Relaxed crystal structures

MgZr2ON2 (I4/mmm), relaxed in PBE:
{"group": "I4/mmm", "cell": {"a": 3.187, "c": 13.673}, "sites": [["Mg", "2a", 0, 0, 0], ["Zr", "4e", 0, 0, 0.33], ["O", "2b", 0, 0, 0.5], ["N", "4e", 0, 0, 0.1574]]}

ScZr2ON2 (I4/mmm), relaxed in PBE:
{"group": "I4/mmm", "cell": {"a": 3.224, "c": 13.718}, "sites": [["Sc", "2a", 0, 0, 0], ["Zr", "4e", 0, 0, 0.3276], ["O", "2b", 0, 0, 0.5], ["N", "4e", 0, 0, 0.1601]]}

Zr2TiN3 (I4/mmm), relaxed in PBE:
{"group": "I4/mmm", "cell": {"a": 3.187, "c": 13.487}, "sites": [["Ti", "2a", 0, 0, 0], ["Zr", "4e", 0, 0, 0.3389], ["N", "2b", 0, 0, 0.5], ["N", "4e", 0, 0, 0.1637]]}
